Relaxed structures: Pm-3m KMgF3(100) on Fd-3m C(100)

4 cells of KMgF3(100) on 9 of C(100), with [001] along [011]; the film is strained by −4.4% and −4.4% in the plane and +3.2% along its normal. The learned potential PET-MAD placed the film on the substrate, for up to three pairs of terminations. DFT then relaxed up to 6 Å on each side of the interface, with the rest of the substrate held and the rest of the film rigid, and the same atoms of each slab alone.

The interface (144 C, 60 F, 18 H, 20 K and 20 Mg atoms), relaxed in r2SCAN+rVV10:
262
Lattice="7.5494 0 0 0 7.5494 0 0 0 50.4" pbc="T T F"
H 2.271 1.26 7.591
H 4.787 1.26 7.591
H 7.304 1.26 7.591
H 2.271 3.776 7.591
H 4.787 3.776 7.591
H 7.304 3.776 7.591
H 2.271 6.293 7.591
H 4.787 6.293 7.591
H 7.304 6.293 7.591
H 1.154 1.255 8.356
H 3.671 1.255 8.356
H 6.187 1.255 8.356
H 1.154 3.772 8.356
H 3.671 3.772 8.356
H 6.187 3.772 8.356
H 1.154 6.288 8.356
H 3.671 6.288 8.356
H 6.187 6.288 8.356
C 0.148 1.259 8.608
C 2.665 1.259 8.608
C 5.181 1.259 8.608
C 0.148 3.775 8.608
C 2.665 3.775 8.608
C 5.181 3.775 8.608
C 0.148 6.292 8.608
C 2.665 6.292 8.608
C 5.181 6.292 8.608
C 2.511 0.001 9.443
C 5.028 0.001 9.443
C 7.544 0.001 9.443
C 2.511 2.517 9.443
C 5.028 2.517 9.443
C 7.544 2.517 9.443
C 2.511 5.034 9.443
C 5.028 5.034 9.443
C 7.544 5.034 9.443
C 1.256 0 10.342
C 3.773 0 10.342
C 6.289 0 10.342
C 1.256 2.517 10.342
C 3.773 2.517 10.342
C 6.289 2.517 10.342
C 1.256 5.033 10.342
C 3.773 5.033 10.342
C 6.289 5.033 10.342
C 1.259 1.258 11.225
C 3.775 1.258 11.225
C 6.292 1.258 11.225
C 1.259 3.775 11.225
C 3.775 3.775 11.225
C 6.292 3.775 11.225
C 1.259 6.291 11.225
C 3.775 6.291 11.225
C 6.292 6.291 11.225
C 0 1.258 12.113
C 2.516 1.258 12.113
C 5.033 1.258 12.113
C 0 3.774 12.113
C 2.516 3.774 12.113
C 5.033 3.774 12.113
C 0 6.291 12.113
C 2.516 6.291 12.113
C 5.033 6.291 12.113
C 0 0 12.999
C 2.517 0 12.999
C 5.033 0 12.999
C 0 2.517 12.999
C 2.517 2.517 12.999
C 5.033 2.517 12.999
C 0 5.033 12.999
C 2.517 5.033 12.999
C 5.033 5.033 12.999
C 1.258 0 13.889
C 3.775 0 13.889
C 6.291 0 13.889
C 1.258 2.517 13.889
C 3.775 2.517 13.889
C 6.291 2.517 13.889
C 1.258 5.033 13.889
C 3.775 5.033 13.889
C 6.291 5.033 13.889
C 1.258 1.258 14.779
C 3.775 1.258 14.779
C 6.291 1.258 14.779
C 1.258 3.775 14.779
C 3.775 3.775 14.779
C 6.291 3.775 14.779
C 1.258 6.291 14.779
C 3.775 6.291 14.779
C 6.291 6.291 14.779
C 0 1.258 15.668
C 2.517 1.258 15.668
C 5.033 1.258 15.668
C 0 3.775 15.668
C 2.517 3.775 15.668
C 5.033 3.775 15.668
C 0 6.291 15.668
C 2.517 6.291 15.668
C 5.033 6.291 15.668
C 0 0 16.558
C 2.517 0 16.558
C 5.033 0 16.558
C 0 2.517 16.558
C 2.517 2.517 16.558
C 5.033 2.517 16.558
C 0 5.033 16.558
C 2.517 5.033 16.558
C 5.033 5.033 16.558
C 1.258 0 17.448
C 3.775 0 17.448
C 6.291 0 17.448
C 1.258 2.517 17.448
C 3.775 2.517 17.448
C 6.291 2.517 17.448
C 1.258 5.033 17.448
C 3.775 5.033 17.448
C 6.291 5.033 17.448
C 1.245 1.257 18.317
C 3.781 1.257 18.32
C 1.248 3.775 18.317
C 3.788 3.775 18.319
C 1.245 6.293 18.318
C 3.781 6.293 18.319
C 6.295 1.257 18.375
C 6.293 3.774 18.377
C 6.294 6.293 18.374
C 2.512 1.256 19.136
C 2.52 3.774 19.132
C 2.513 6.293 19.136
C 0.013 1.252 19.278
C 5.023 1.252 19.28
C 0.014 3.775 19.274
C 5.028 3.777 19.29
C 0.011 6.297 19.278
C 5.022 6.295 19.279
C 2.502 0 19.966
C 2.516 2.515 19.959
C 2.515 5.033 19.959
C 0.019 0 20.202
C 0.036 2.509 20.182
C 4.992 2.506 20.195
C 0.036 5.041 20.183
C 4.988 5.044 20.199
C 4.982 7.548 20.193
C 1.348 0 21.012
C 3.662 0 21.009
C 1.359 2.515 20.986
C 3.671 2.517 21.01
C 1.359 5.03 20.989
C 3.667 5.029 21.014
C 6.336 2.492 21.131
C 6.335 5.058 21.132
C 6.296 0 21.153
C 1.808 1.263 21.699
C 3.2 1.261 21.681
C 1.802 3.771 21.675
C 3.191 3.771 21.692
C 1.804 6.285 21.699
C 3.196 6.288 21.679
C 6.367 3.775 21.835
C 6.16 1.267 21.939
C 6.157 6.283 21.94
F 5.863 3.776 23.127
Mg 5.872 1.731 24.175
Mg 5.872 5.818 24.176
F 0.187 2.039 24.306
F 4.016 2.041 24.336
F 0.187 5.51 24.306
F 4.016 5.508 24.336
F 2.097 0 24.475
Mg 2.099 1.897 24.493
Mg 2.099 5.652 24.493
F 2.089 3.774 24.602
F 5.86 0 24.775
F 5.875 2.051 26.362
F 5.875 5.497 26.363
K 0.194 0 26.459
K 3.989 0 26.462
F 2.09 1.845 26.48
K 0.236 3.775 26.463
K 3.953 3.774 26.467
F 2.09 5.704 26.48
F 5.872 0 28.394
Mg 5.865 1.898 28.444
Mg 5.865 5.65 28.444
F 2.081 0 28.524
F 0.2 1.889 28.478
Mg 2.089 1.883 28.502
F 3.98 1.873 28.474
F 2.097 3.774 28.486
F 5.855 3.774 28.531
F 0.2 5.66 28.478
Mg 2.089 5.666 28.502
F 3.98 5.675 28.474
K 0.199 -0.001 30.52
K 3.974 -0.001 30.52
F 2.086 1.887 30.52
F 5.861 1.887 30.52
K 0.199 3.774 30.52
K 3.974 3.774 30.52
F 2.086 5.662 30.52
F 5.861 5.662 30.52
F 2.086 -0.001 32.558
F 5.861 -0.001 32.558
F 0.199 1.887 32.558
Mg 2.086 1.887 32.558
F 3.974 1.887 32.558
Mg 5.861 1.887 32.558
F 2.086 3.774 32.558
F 5.861 3.774 32.558
F 0.199 5.662 32.558
Mg 2.086 5.662 32.558
F 3.974 5.662 32.558
Mg 5.861 5.662 32.558
K 0.199 -0.001 34.596
K 3.974 -0.001 34.596
F 2.086 1.887 34.596
F 5.861 1.887 34.596
K 0.199 3.774 34.596
K 3.974 3.774 34.596
F 2.086 5.662 34.596
F 5.861 5.662 34.596
F 2.086 -0.001 36.633
F 5.861 -0.001 36.633
F 0.199 1.887 36.633
Mg 2.086 1.887 36.633
F 3.974 1.887 36.633
Mg 5.861 1.887 36.633
F 2.086 3.774 36.633
F 5.861 3.774 36.633
F 0.199 5.662 36.633
Mg 2.086 5.662 36.633
F 3.974 5.662 36.633
Mg 5.861 5.662 36.633
F 2.085 1.886 38.675
F 5.859 1.886 38.675
K 0.195 3.769 38.675
K 3.969 3.769 38.675
F 2.085 5.661 38.675
F 5.859 5.661 38.675
K 0.195 7.544 38.675
K 3.969 7.544 38.675
F 2.084 0 40.715
F 5.858 0 40.715
F 0.197 1.887 40.718
Mg 2.085 1.887 40.723
F 3.972 1.887 40.718
Mg 5.86 1.887 40.723
F 2.084 3.774 40.715
F 5.858 3.774 40.715
F 0.197 5.661 40.718
Mg 2.085 5.662 40.723
F 3.972 5.661 40.718
Mg 5.86 5.662 40.723
K 0.199 3.774 42.732
K 3.974 3.774 42.732
K 0.199 7.548 42.732
K 3.974 7.548 42.732
F 2.085 1.887 42.761
F 5.86 1.887 42.761
F 2.085 5.662 42.761
F 5.86 5.662 42.761

The strained slab of Pm-3m KMgF3(100) alone (60 F, 20 K and 20 Mg atoms), relaxed in r2SCAN+rVV10:
100
Lattice="7.5494 0 0 0 7.5494 0 0 0 32" pbc="T T F"
F 3.917 1.819 6.775
F 0.142 1.938 6.796
F 2.086 3.768 6.794
F 5.743 3.769 6.788
F 0.143 5.594 6.783
F 3.917 5.713 6.794
F 1.968 7.543 6.785
F 5.861 7.543 6.793
Mg 2.032 1.882 6.923
Mg 5.802 1.882 6.924
Mg 2.029 5.656 6.925
Mg 5.805 5.657 6.924
K 0.146 3.763 8.842
K 3.919 3.775 8.849
F 2.034 1.881 8.905
F 5.798 1.883 8.907
F 2.026 5.658 8.906
F 5.806 5.656 8.907
K 0.144 7.545 8.85
K 3.917 7.541 8.851
F 3.918 1.773 10.936
Mg 2.031 1.883 10.948
Mg 5.805 1.885 10.946
F 0.142 1.992 10.931
F 2.136 3.771 10.932
F 5.692 3.772 10.936
F 0.143 5.551 10.938
Mg 2.031 5.659 10.948
Mg 5.806 5.659 10.947
F 3.917 5.766 10.934
F 1.92 7.545 10.934
F 5.912 7.546 10.936
F 2.031 1.882 12.985
F 5.806 1.882 12.985
K 0.144 3.769 12.985
K 3.919 3.769 12.985
F 2.031 5.657 12.985
F 5.806 5.657 12.985
K 0.144 7.544 12.985
K 3.919 7.544 12.985
F 0.144 1.882 15.022
Mg 2.031 1.882 15.022
F 3.919 1.882 15.022
Mg 5.806 1.882 15.022
F 2.031 3.769 15.022
F 5.806 3.769 15.022
F 0.144 5.657 15.022
Mg 2.031 5.657 15.022
F 3.919 5.657 15.022
Mg 5.806 5.657 15.022
F 2.031 7.544 15.022
F 5.806 7.544 15.022
F 2.031 1.882 17.06
F 5.806 1.882 17.06
K 0.144 3.769 17.06
K 3.919 3.769 17.06
F 2.031 5.657 17.06
F 5.806 5.657 17.06
K 0.144 7.544 17.06
K 3.919 7.544 17.06
F 0.144 1.882 19.098
Mg 2.031 1.882 19.098
F 3.919 1.882 19.098
Mg 5.806 1.882 19.098
F 2.031 3.769 19.098
F 5.806 3.769 19.098
F 0.144 5.657 19.098
Mg 2.031 5.657 19.098
F 3.919 5.657 19.098
Mg 5.806 5.657 19.098
F 2.031 7.544 19.098
F 5.806 7.544 19.098
F 2.03 1.881 21.139
F 5.804 1.881 21.139
K 0.14 3.764 21.139
K 3.914 3.764 21.139
F 2.03 5.656 21.139
F 5.804 5.656 21.139
K 0.14 7.539 21.139
K 3.914 7.539 21.139
F 0.142 1.882 23.182
Mg 2.03 1.883 23.187
F 3.917 1.882 23.182
Mg 5.805 1.883 23.187
F 2.029 3.769 23.179
F 5.803 3.769 23.179
F 0.142 5.656 23.182
Mg 2.03 5.657 23.187
F 3.917 5.656 23.182
Mg 5.805 5.657 23.187
F 2.029 7.544 23.179
F 5.803 7.544 23.179
F 2.03 1.882 25.225
F 5.805 1.882 25.225
K 0.144 3.769 25.196
K 3.919 3.769 25.196
F 2.03 5.657 25.225
F 5.805 5.657 25.225
K 0.144 7.543 25.196
K 3.919 7.543 25.196

The interface (144 C, 60 F, 18 H, 20 K and 20 Mg atoms), relaxed in r2SCAN+rVV10:
262
Lattice="7.5494 0 0 0 7.5494 0 0 0 50.4" pbc="T T F"
H 2.271 1.26 7.357
H 4.787 1.26 7.357
H 7.304 1.26 7.357
H 2.271 3.776 7.357
H 4.787 3.776 7.357
H 7.304 3.776 7.357
H 2.271 6.293 7.357
H 4.787 6.293 7.357
H 7.304 6.293 7.357
H 1.154 1.255 8.122
H 3.671 1.255 8.122
H 6.187 1.255 8.122
H 1.154 3.772 8.122
H 3.671 3.772 8.122
H 6.187 3.772 8.122
H 1.154 6.288 8.122
H 3.671 6.288 8.122
H 6.187 6.288 8.122
C 0.148 1.259 8.374
C 2.665 1.259 8.374
C 5.181 1.259 8.374
C 0.148 3.775 8.374
C 2.665 3.775 8.374
C 5.181 3.775 8.374
C 0.148 6.292 8.374
C 2.665 6.292 8.374
C 5.181 6.292 8.374
C 2.511 0.001 9.209
C 5.028 0.001 9.209
C 7.544 0.001 9.209
C 2.511 2.517 9.209
C 5.028 2.517 9.209
C 7.544 2.517 9.209
C 2.511 5.034 9.209
C 5.028 5.034 9.209
C 7.544 5.034 9.209
C 1.256 0 10.108
C 3.773 0 10.108
C 6.289 0 10.108
C 1.256 2.517 10.108
C 3.773 2.517 10.108
C 6.289 2.517 10.108
C 1.256 5.033 10.108
C 3.773 5.033 10.108
C 6.289 5.033 10.108
C 1.259 1.258 10.991
C 3.775 1.258 10.991
C 6.292 1.258 10.991
C 1.259 3.775 10.991
C 3.775 3.775 10.991
C 6.292 3.775 10.991
C 1.259 6.291 10.991
C 3.775 6.291 10.991
C 6.292 6.291 10.991
C 0 1.258 11.879
C 2.516 1.258 11.879
C 5.033 1.258 11.879
C 0 3.774 11.879
C 2.516 3.774 11.879
C 5.033 3.774 11.879
C 0 6.291 11.879
C 2.516 6.291 11.879
C 5.033 6.291 11.879
C 0 0 12.765
C 2.517 0 12.765
C 5.033 0 12.765
C 0 2.517 12.765
C 2.517 2.517 12.765
C 5.033 2.517 12.765
C 0 5.033 12.765
C 2.517 5.033 12.765
C 5.033 5.033 12.765
C 1.258 0 13.655
C 3.775 0 13.655
C 6.291 0 13.655
C 1.258 2.517 13.655
C 3.775 2.517 13.655
C 6.291 2.517 13.655
C 1.258 5.033 13.655
C 3.775 5.033 13.655
C 6.291 5.033 13.655
C 1.258 1.258 14.544
C 3.775 1.258 14.544
C 6.291 1.258 14.544
C 1.258 3.775 14.544
C 3.775 3.775 14.544
C 6.291 3.775 14.544
C 1.258 6.291 14.544
C 3.775 6.291 14.544
C 6.291 6.291 14.544
C 0 1.258 15.434
C 2.517 1.258 15.434
C 5.033 1.258 15.434
C 0 3.775 15.434
C 2.517 3.775 15.434
C 5.033 3.775 15.434
C 0 6.291 15.434
C 2.517 6.291 15.434
C 5.033 6.291 15.434
C 0 0 16.324
C 2.517 0 16.324
C 5.033 0 16.324
C 0 2.517 16.324
C 2.517 2.517 16.324
C 5.033 2.517 16.324
C 0 5.033 16.324
C 2.517 5.033 16.324
C 5.033 5.033 16.324
C 1.258 0 17.213
C 3.775 0 17.213
C 6.291 0 17.213
C 1.258 2.517 17.213
C 3.775 2.517 17.213
C 6.291 2.517 17.213
C 1.258 5.033 17.213
C 3.775 5.033 17.213
C 6.291 5.033 17.213
C 1.253 1.258 18.14
C 3.767 1.258 18.088
C 6.303 1.258 18.081
C 1.254 3.775 18.139
C 3.767 3.775 18.087
C 6.302 3.775 18.081
C 1.255 6.291 18.14
C 3.767 6.292 18.087
C 6.303 6.292 18.082
C 5.037 1.259 18.903
C 5.037 3.776 18.903
C 5.036 6.292 18.901
C 2.523 1.257 19.049
C 7.532 1.26 19.038
C 2.524 3.775 19.049
C 7.532 3.777 19.038
C 7.533 6.294 19.038
C 2.524 6.293 19.05
C 5.043 0.001 19.731
C 5.043 2.517 19.731
C 5.045 5.035 19.731
C 2.571 0 19.965
C 7.514 0.002 19.951
C 2.569 2.515 19.96
C 7.517 2.518 19.951
C 2.57 5.034 19.961
C 7.517 5.036 19.951
C 3.892 0 20.782
C 6.193 0 20.765
C 3.889 2.515 20.78
C 6.195 2.515 20.766
C 3.892 5.035 20.779
C 6.195 5.034 20.767
C 1.199 0 20.896
C 1.206 2.516 20.893
C 1.206 5.033 20.893
C 4.362 1.259 21.457
C 5.742 1.259 21.47
C 4.359 3.774 21.452
C 5.74 3.775 21.462
C 4.362 6.29 21.459
C 5.742 6.291 21.47
C 1.479 3.775 21.65
C 1.494 1.258 21.661
C 1.495 6.29 21.662
F 0.106 1.911 24.342
F 0.106 5.686 24.342
K 2.062 0.023 24.401
F 3.963 1.919 24.421
F 3.962 5.678 24.422
K 5.792 0.023 24.492
K 2.074 3.799 24.46
K 5.799 3.799 24.532
F 0.166 0.024 26.412
Mg 0.148 1.909 26.408
F 2.03 1.929 26.426
Mg 3.918 1.909 26.438
F 0.128 3.798 26.425
Mg 0.148 5.688 26.409
F 2.03 5.668 26.427
Mg 3.918 5.687 26.439
F 3.9 0.024 26.463
F 5.811 1.89 26.469
F 3.942 3.798 26.481
F 5.811 5.707 26.469
K 2.022 0.024 28.485
K 5.803 0.024 28.493
F 0.145 1.909 28.472
F 3.908 1.909 28.485
K 2.023 3.798 28.488
K 5.804 3.798 28.495
F 0.145 5.687 28.472
F 3.908 5.688 28.485
F 0.133 0.024 30.523
F 3.907 0.024 30.523
Mg 0.133 1.911 30.523
F 2.02 1.911 30.523
Mg 3.907 1.911 30.523
F 5.795 1.911 30.523
F 0.133 3.798 30.523
F 3.907 3.798 30.523
Mg 0.133 5.686 30.523
F 2.02 5.686 30.523
Mg 3.907 5.686 30.523
F 5.795 5.686 30.523
K 2.02 0.024 32.561
K 5.795 0.024 32.561
F 0.133 1.911 32.561
F 3.907 1.911 32.561
K 2.02 3.798 32.561
K 5.795 3.798 32.561
F 0.133 5.686 32.561
F 3.907 5.686 32.561
F 0.133 0.024 34.599
F 3.907 0.024 34.599
Mg 0.133 1.911 34.599
F 2.02 1.911 34.599
Mg 3.907 1.911 34.599
F 5.795 1.911 34.599
F 0.133 3.798 34.599
F 3.907 3.798 34.599
Mg 0.133 5.686 34.599
F 2.02 5.686 34.599
Mg 3.907 5.686 34.599
F 5.795 5.686 34.599
K 2.02 0.024 36.636
K 5.795 0.024 36.636
F 0.133 1.911 36.636
F 3.907 1.911 36.636
K 2.02 3.798 36.636
K 5.795 3.798 36.636
F 0.133 5.686 36.636
F 3.907 5.686 36.636
F 0.13 0.025 38.681
F 3.905 0.025 38.681
Mg 0.134 1.913 38.671
F 2.02 1.912 38.683
Mg 3.908 1.913 38.671
F 5.795 1.912 38.683
F 0.13 3.8 38.681
F 3.905 3.8 38.681
Mg 0.134 5.688 38.671
F 2.02 5.687 38.683
Mg 3.908 5.688 38.671
F 5.795 5.687 38.683
F 0.131 1.911 40.707
F 3.906 1.911 40.707
F 0.131 5.686 40.707
F 3.906 5.686 40.707
K 2.02 0.024 40.761
K 5.795 0.024 40.761
K 2.02 3.798 40.761
K 5.795 3.798 40.761
Mg 0.13 1.912 42.685
Mg 3.905 1.912 42.685
Mg 0.13 5.686 42.685
Mg 3.905 5.686 42.685
F 0.128 0.024 42.82
F 3.902 0.024 42.82
F 2.017 1.91 42.819
F 5.791 1.91 42.819
F 0.128 3.799 42.82
F 3.902 3.799 42.82
F 2.017 5.685 42.819
F 5.791 5.685 42.819

The strained slab of Pm-3m KMgF3(100) alone (60 F, 20 K and 20 Mg atoms), relaxed in r2SCAN+rVV10:
100
Lattice="7.5494 0 0 0 7.5494 0 0 0 32" pbc="T T F"
K 1.919 0.027 6.818
K 5.692 0.026 6.818
F 0.03 1.914 6.79
F 3.805 1.914 6.79
K 1.918 3.8 6.819
K 5.692 3.801 6.818
F 0.03 5.688 6.79
F 3.805 5.689 6.79
F 3.898 0.026 8.833
F 7.487 0.026 8.833
F 1.918 1.821 8.832
Mg 0.03 1.914 8.817
Mg 3.805 1.914 8.818
F 5.692 2.006 8.834
F 0.123 3.801 8.833
F 3.712 3.801 8.832
F 5.692 5.596 8.833
Mg 0.03 5.688 8.817
Mg 3.805 5.688 8.817
F 1.918 5.781 8.833
K 1.919 0.025 10.881
K 5.694 0.026 10.88
F 0.031 1.913 10.872
F 3.805 1.913 10.872
K 1.918 3.801 10.881
K 5.694 3.801 10.88
F 0.031 5.688 10.872
F 3.806 5.688 10.872
F 0.031 0.026 12.917
F 3.806 0.026 12.917
Mg 0.031 1.913 12.917
F 1.919 1.913 12.917
Mg 3.806 1.913 12.917
F 5.694 1.913 12.917
F 0.031 3.8 12.917
F 3.806 3.8 12.917
Mg 0.031 5.688 12.917
F 1.919 5.688 12.917
Mg 3.806 5.688 12.917
F 5.694 5.688 12.917
K 1.919 0.026 14.954
K 5.694 0.026 14.954
F 0.031 1.913 14.954
F 3.806 1.913 14.954
K 1.919 3.8 14.954
K 5.694 3.8 14.954
F 0.031 5.688 14.954
F 3.806 5.688 14.954
F 0.031 0.026 16.992
F 3.806 0.026 16.992
Mg 0.031 1.913 16.992
F 1.919 1.913 16.992
Mg 3.806 1.913 16.992
F 5.694 1.913 16.992
F 0.031 3.8 16.992
F 3.806 3.8 16.992
Mg 0.031 5.688 16.992
F 1.919 5.688 16.992
Mg 3.806 5.688 16.992
F 5.694 5.688 16.992
K 1.919 0.026 19.03
K 5.694 0.026 19.03
F 0.031 1.913 19.03
F 3.806 1.913 19.03
K 1.919 3.8 19.03
K 5.694 3.8 19.03
F 0.031 5.688 19.03
F 3.806 5.688 19.03
F 0.029 0.028 21.075
F 3.803 0.028 21.075
Mg 0.032 1.915 21.064
F 1.919 1.914 21.077
Mg 3.807 1.915 21.064
F 5.693 1.914 21.077
F 0.029 3.802 21.075
F 3.803 3.802 21.075
Mg 0.032 5.69 21.064
F 1.919 5.689 21.077
Mg 3.807 5.69 21.064
F 5.693 5.689 21.077
F 0.03 1.914 23.101
F 3.805 1.914 23.101
F 0.03 5.688 23.101
F 3.805 5.688 23.101
K 1.919 0.026 23.154
K 5.693 0.026 23.154
K 1.919 3.8 23.154
K 5.693 3.8 23.154
Mg 0.028 1.914 25.079
Mg 3.803 1.914 25.079
Mg 0.028 5.689 25.079
Mg 3.803 5.689 25.079
F 0.026 0.026 25.214
F 3.801 0.026 25.214
F 1.915 1.912 25.213
F 5.69 1.912 25.213
F 0.026 3.801 25.214
F 3.801 3.801 25.214
F 1.915 5.687 25.213
F 5.69 5.687 25.213
